Relaxed structures from a DFT study of the reaction H* + H* → H2(g) (recombinative desorption) at the two atoms of one dimer (Si-H and Si-H) on otherwise clean Si(001)-2×1, with one Sn atom in the nearest like top site that isn't bonded to the site

They can include metastable forms and reference structures, such as a clean host or a free molecule. Learned potentials proposed many of the starting structures, and made any amorphous part.

A slab (H34Si111Sn), relaxed in r2SCAN+rVV10 with the first 64 atoms held:
146
Lattice="15.3748 0 0 0 15.3748 0 0 0 22.5" pbc="T T F"
H 1.922 0.789 6
H 5.766 0.789 6
H 9.609 0.789 6
H 13.453 0.789 6
H 1.922 3.055 6
H 5.766 3.055 6
H 9.609 3.055 6
H 13.453 3.055 6
H 1.922 4.633 6
H 5.766 4.633 6
H 9.609 4.633 6
H 13.453 4.633 6
H 1.922 6.899 6
H 5.766 6.899 6
H 9.609 6.899 6
H 13.453 6.899 6
H 1.922 8.476 6
H 5.766 8.476 6
H 9.609 8.476 6
H 13.453 8.476 6
H 1.922 10.742 6
H 5.766 10.742 6
H 9.609 10.742 6
H 13.453 10.742 6
H 1.922 12.32 6
H 5.766 12.32 6
H 9.609 12.32 6
H 13.453 12.32 6
H 1.922 14.586 6
H 5.766 14.586 6
H 9.609 14.586 6
H 13.453 14.586 6
Si 1.922 1.922 6.968
Si 5.766 1.922 6.968
Si 9.609 1.922 6.968
Si 13.453 1.922 6.968
Si 1.922 5.766 6.968
Si 5.766 5.766 6.968
Si 9.609 5.766 6.968
Si 13.453 5.766 6.968
Si 1.922 9.609 6.968
Si 5.766 9.609 6.968
Si 9.609 9.609 6.968
Si 13.453 9.609 6.968
Si 1.922 13.453 6.968
Si 5.766 13.453 6.968
Si 9.609 13.453 6.968
Si 13.453 13.453 6.968
Si 0 1.922 8.327
Si 3.844 1.922 8.327
Si 7.687 1.922 8.327
Si 11.531 1.922 8.327
Si 0 5.766 8.327
Si 3.844 5.766 8.327
Si 7.687 5.766 8.327
Si 11.531 5.766 8.327
Si 0 9.609 8.327
Si 3.844 9.609 8.327
Si 7.687 9.609 8.327
Si 11.531 9.609 8.327
Si 0 13.453 8.327
Si 3.844 13.453 8.327
Si 7.687 13.453 8.327
Si 11.531 13.453 8.327
Si 7.68 0.003 9.695
Si 11.587 0.002 9.689
Si 3.869 3.843 9.686
Si 7.631 3.844 9.689
Si 11.548 3.843 9.684
Si 15.319 3.842 9.676
Si 3.905 7.689 9.677
Si 7.664 7.685 9.685
Si 11.581 7.685 9.684
Si 15.36 7.689 9.682
Si 3.862 11.531 9.684
Si 7.626 11.531 9.686
Si 11.544 11.534 9.685
Si 15.313 11.533 9.678
Si 3.905 15.371 9.675
Si 15.359 15.373 9.684
Si 1.896 3.843 10.935
Si 1.953 7.689 10.938
Si 1.891 11.531 10.938
Si 1.954 15.373 10.938
Si 9.645 0.028 10.978
Si 9.589 3.855 10.955
Si 9.628 7.672 10.951
Si 9.581 11.534 10.951
Si 5.743 3.843 11.148
Si 13.433 3.838 11.125
Si 5.782 7.689 11.135
Si 13.477 7.693 11.126
Si 5.736 11.526 11.142
Si 13.426 11.538 11.132
Si 5.786 15.364 11.13
Si 13.481 15.369 11.137
Si 1.921 1.921 12.262
Si 9.601 1.963 12.317
Si 1.921 5.764 12.261
Si 9.563 5.756 12.292
Si 1.92 9.611 12.266
Si 9.572 9.602 12.256
Si 1.919 13.452 12.265
Si 9.603 13.46 12.287
Si 5.754 1.901 12.534
Si 13.464 1.919 12.534
Si 5.768 5.774 12.546
Si 13.473 5.765 12.516
Si 13.463 9.616 12.53
Si 5.76 13.447 12.549
Si 5.77 9.608 12.551
Si 13.451 13.451 12.553
Si 3.735 1.81 13.797
Si 11.461 1.828 13.818
Si 0.109 2.027 13.796
Si 7.754 1.956 13.807
Si 0.108 5.655 13.794
Si 7.775 5.735 13.813
Si 11.447 5.793 13.753
Si 3.738 5.873 13.792
Si 3.739 9.501 13.798
Si 11.42 9.575 13.751
Si 0.105 9.72 13.801
Si 7.804 9.668 13.793
Si 0.105 13.343 13.803
Si 7.774 13.315 13.822
Si 3.732 13.557 13.802
Si 11.428 13.565 13.821
Si 2.852 3.844 14.524
Si 0.986 7.687 14.53
Si 2.85 11.527 14.536
Si 10.487 11.563 14.545
Si 8.672 15.33 14.505
Si 0.989 15.372 14.535
Si 10.607 3.815 14.638
Si 8.341 7.702 14.962
Si 10.745 7.682 14.99
Si 8.274 11.494 15.247
Si 10.893 0.009 15.255
Si 0.627 3.842 15.255
Si 3.208 7.685 15.252
Si 0.625 11.53 15.265
Si 3.212 15.373 15.26
Sn 8.152 3.838 15.665
H 7.849 7.706 16.372
H 11.316 7.689 16.368

A slab (H34Si111Sn), relaxed in r2SCAN+rVV10 with the first 64 atoms held:
146
Lattice="15.3748 0 0 0 15.3748 0 0 0 25" pbc="T T F"
H 1.922 0.789 6
H 5.766 0.789 6
H 9.609 0.789 6
H 13.453 0.789 6
H 1.922 3.055 6
H 5.766 3.055 6
H 9.609 3.055 6
H 13.453 3.055 6
H 1.922 4.633 6
H 5.766 4.633 6
H 9.609 4.633 6
H 13.453 4.633 6
H 1.922 6.899 6
H 5.766 6.899 6
H 9.609 6.899 6
H 13.453 6.899 6
H 1.922 8.476 6
H 5.766 8.476 6
H 9.609 8.476 6
H 13.453 8.476 6
H 1.922 10.742 6
H 5.766 10.742 6
H 9.609 10.742 6
H 13.453 10.742 6
H 1.922 12.32 6
H 5.766 12.32 6
H 9.609 12.32 6
H 13.453 12.32 6
H 1.922 14.586 6
H 5.766 14.586 6
H 9.609 14.586 6
H 13.453 14.586 6
Si 1.922 1.922 6.968
Si 5.766 1.922 6.968
Si 9.609 1.922 6.968
Si 13.453 1.922 6.968
Si 1.922 5.766 6.968
Si 5.766 5.766 6.968
Si 9.609 5.766 6.968
Si 13.453 5.766 6.968
Si 1.922 9.609 6.968
Si 5.766 9.609 6.968
Si 9.609 9.609 6.968
Si 13.453 9.609 6.968
Si 1.922 13.453 6.968
Si 5.766 13.453 6.968
Si 9.609 13.453 6.968
Si 13.453 13.453 6.968
Si 0 1.922 8.327
Si 3.844 1.922 8.327
Si 7.687 1.922 8.327
Si 11.531 1.922 8.327
Si 0 5.766 8.327
Si 3.844 5.766 8.327
Si 7.687 5.766 8.327
Si 11.531 5.766 8.327
Si 0 9.609 8.327
Si 3.844 9.609 8.327
Si 7.687 9.609 8.327
Si 11.531 9.609 8.327
Si 0 13.453 8.327
Si 3.844 13.453 8.327
Si 7.687 13.453 8.327
Si 11.531 13.453 8.327
Si 7.681 0.004 9.695
Si 11.587 0.002 9.689
Si 3.868 3.843 9.686
Si 7.631 3.844 9.688
Si 11.548 3.843 9.685
Si 15.319 3.842 9.676
Si 3.904 7.689 9.677
Si 7.664 7.685 9.684
Si 11.582 7.685 9.684
Si 15.36 7.689 9.682
Si 3.861 11.531 9.684
Si 7.626 11.531 9.685
Si 11.545 11.534 9.685
Si 15.313 11.533 9.679
Si 3.905 15.371 9.675
Si 15.359 15.373 9.684
Si 1.896 3.843 10.936
Si 1.952 7.689 10.939
Si 1.891 11.531 10.938
Si 1.953 15.373 10.938
Si 9.646 0.027 10.978
Si 9.589 3.855 10.955
Si 9.628 7.673 10.951
Si 9.581 11.534 10.95
Si 5.742 3.844 11.147
Si 13.433 3.838 11.126
Si 5.782 7.69 11.135
Si 13.478 7.693 11.127
Si 5.735 11.525 11.142
Si 13.426 11.539 11.132
Si 5.786 15.364 11.13
Si 13.481 15.37 11.138
Si 1.922 1.921 12.262
Si 9.6 1.963 12.317
Si 1.923 5.764 12.262
Si 9.562 5.756 12.292
Si 1.921 9.61 12.267
Si 9.572 9.603 12.256
Si 1.919 13.452 12.265
Si 9.602 13.46 12.287
Si 5.753 1.901 12.532
Si 13.464 1.919 12.536
Si 5.767 5.774 12.545
Si 13.473 5.765 12.518
Si 13.463 9.616 12.531
Si 5.76 13.447 12.548
Si 5.77 9.608 12.551
Si 13.45 13.451 12.554
Si 3.735 1.81 13.798
Si 11.46 1.828 13.818
Si 0.11 2.027 13.796
Si 7.753 1.957 13.807
Si 0.109 5.655 13.794
Si 7.774 5.737 13.814
Si 11.446 5.792 13.752
Si 3.739 5.873 13.793
Si 3.739 9.502 13.799
Si 11.42 9.576 13.75
Si 0.105 9.72 13.801
Si 7.805 9.669 13.793
Si 0.105 13.343 13.803
Si 7.774 13.316 13.822
Si 3.733 13.557 13.802
Si 11.426 13.566 13.821
Si 2.857 3.843 14.53
Si 0.986 7.687 14.529
Si 2.849 11.527 14.537
Si 10.486 11.564 14.544
Si 8.669 15.331 14.506
Si 0.991 15.372 14.535
Si 10.603 3.815 14.635
Si 8.341 7.703 14.963
Si 10.746 7.682 14.99
Si 8.274 11.495 15.247
Si 10.89 0.009 15.255
Si 0.63 3.842 15.255
Si 3.208 7.686 15.252
Si 0.624 11.531 15.265
Si 3.213 15.373 15.26
Sn 8.147 3.839 15.664
H 7.85 7.707 16.373
H 11.317 7.69 16.367
